Relaxed structures from a DFT study of N on O's site in amorphous InGaZnO4 of low density (5.24 g/cm³)

They can include metastable forms and reference structures, such as a clean host or a free molecule. Learned potentials proposed many of the starting structures, and made any amorphous part.

A periodic cell (Ga24In24NO95Zn24, charge -1), relaxed in HSE06:
168
Lattice="13.4749 0 0 0 13.4749 0 0 0 13.4749" pbc="T T T"
O 8.346 3.598 0.075
O 9.363 12.224 0.144
In 7.132 5.445 0.161
Zn 7.934 10.879 0.238
O 2.788 5.538 0.255
O 10.875 1.391 0.42
O 5.536 7.2 0.434
Zn 12.046 5.939 0.539
O 1.364 8.842 0.524
O 13.268 0.103 0.787
O 11.683 4.034 0.943
Zn 10.47 8.873 0.87
O 2.779 0.475 1.083
In 1.396 6.884 1.131
O 10.731 7.012 1.371
O 8.729 9.408 1.358
Zn 0.307 10.143 1.425
In 9.721 2.871 1.492
O 1.481 3.754 1.788
Ga 1.189 13.15 1.838
Zn 8.827 12.85 1.945
O 7.679 5.865 2.044
O 12.064 9.485 2.012
Zn 11.665 0.662 2.076
N 7.239 11.662 2.088
Zn 5.076 6.896 2.245
O 13.216 6.245 2.268
O 1.424 11.406 2.29
Zn 9.517 5.966 2.484
O 9.386 1.061 2.573
In 13.075 3.956 2.599
O 5.181 4.966 2.566
O 2.903 6.771 2.569
In 3.213 4.452 2.81
Ga 3.376 0.904 2.854
Ga 8.322 10.291 2.891
O 9.654 4.056 3.154
O 12.111 2.127 3.321
In 11.818 7.631 3.308
O 12.466 12.769 3.33
O 4.884 0.109 3.548
O 1.742 0.308 3.488
O 3.688 2.551 3.518
O 9.694 11.487 3.473
Ga 6.193 12.296 3.465
In 7.019 4.606 3.552
In 11.721 10.877 3.602
O 6.849 2.62 3.737
Zn 8.333 1.498 4.14
O 10.117 6.761 4.096
O 4.981 7.554 4.1
Ga 3.188 7.111 4.343
O 8.036 9.268 4.427
O 5.525 10.825 4.404
In 1.377 11.861 4.403
Zn 5.269 1.943 4.499
O 0.153 10.199 4.546
O 13.027 4.289 4.634
O 11.09 9.242 4.59
In 10.913 3.329 4.777
O 2.863 5.324 4.789
O 7.469 13.14 4.864
In 12.427 0.484 5.048
O 12.964 7.288 5.165
In 6.163 8.805 5.184
O 7.712 5.592 5.252
Zn 9.243 12.15 5.295
O 2.27 8.254 5.378
Ga 9.564 9.189 5.542
O 9.333 2.276 5.554
Ga 0.485 8.755 5.586
Ga 9.458 6.159 5.742
Ga 12.589 5.645 5.852
Ga 4.565 11.212 5.89
O 2.861 11.763 5.868
O 0.473 12.923 6.012
O 10.75 13.123 5.951
O 10.866 5.022 6.071
O 12.155 2.117 6.258
Zn 0.294 3.138 6.316
O 5.524 1.462 6.412
Ga 3.152 4.555 6.398
Ga 6.757 0.1 6.54
O 4.973 4.336 6.576
O 4.646 9.508 6.586
O 9.339 10.67 6.632
O 2.254 2.942 6.707
O 9.661 7.779 6.651
O 6.739 7.779 7.004
O 5.723 12.12 7.017
In 10.049 1.2 7.128
In 6.694 5.563 7.086
O 0.045 4.872 7.208
Zn 2.853 8.806 7.155
O 0.885 9.211 7.366
In 1.851 12.646 7.507
Ga 5.56 2.862 7.601
O 8.13 0.337 7.711
O 7.207 3.508 7.85
O 2.675 5.588 7.877
O 8.723 5.712 7.855
Zn 8.538 7.648 8.189
Zn 5.557 8.696 8.209
Zn 10.004 10.858 8.37
Ga 2.618 2.393 8.462
O 10.119 2.843 8.533
Ga 8.764 4.069 8.665
Ga 1.04 5.09 8.706
O 3.675 8.277 8.815
O 3.512 11.715 8.764
Ga 5.332 11.789 8.794
O 2.221 0.676 8.876
O 4.36 2.776 9.024
O 5.971 5.998 9.046
O 10.351 0.15 9.116
In 0.084 9.868 9.059
O 0.671 11.871 9.197
In 3.985 6.3 9.323
O 1.427 3.417 9.422
O 5.975 10.159 9.401
O 11.653 10.678 9.437
Zn 12.274 12.795 9.547
Ga 8.328 13.227 9.488
O 12.669 1.234 9.683
O 0.305 6.358 9.713
O 8.756 11.437 9.741
O 6.385 12.962 9.698
Ga 10.961 1.835 9.806
O 8.569 8.623 9.803
Ga 7.591 10.135 10.29
O 8.345 4.341 10.427
In 2.506 12.444 10.437
Zn 0.56 2.136 10.587
Zn 3.709 9.112 10.622
Zn 7.007 5.777 10.661
O 3.359 5.162 10.889
O 13.473 8.969 10.976
Zn 5.719 0.486 11.125
O 8.41 0.637 11.156
In 4.587 3.484 11.154
O 5.033 7.861 11.209
Ga 0.644 7.037 11.298
O 2.618 10.523 11.326
O 6.154 2.24 11.531
O 10.48 2.293 11.503
Zn 9.132 8.127 11.62
In 11.81 10.361 11.589
O 11.812 12.567 11.64
In 8.199 2.725 11.666
O 2.285 7.808 11.683
O 4.003 13.348 11.676
O 1.343 0.135 11.84
O 5.767 4.997 12.131
O 7.852 6.833 12.147
O 7.388 9.904 12.111
O 0.149 2.978 12.239
Ga 1.431 9.512 12.284
In 10.066 0.165 12.378
O 3.096 2.619 12.404
O 10.606 8.999 12.388
In 4.093 6.476 12.461
Zn 6.418 8.292 12.544
Ga 13.38 12.769 12.65
Ga 2.904 0.839 12.762
O 0.062 10.909 12.837
Zn 11.868 2.79 12.884
O 0.128 6.195 12.857
In 1.636 3.971 13.141
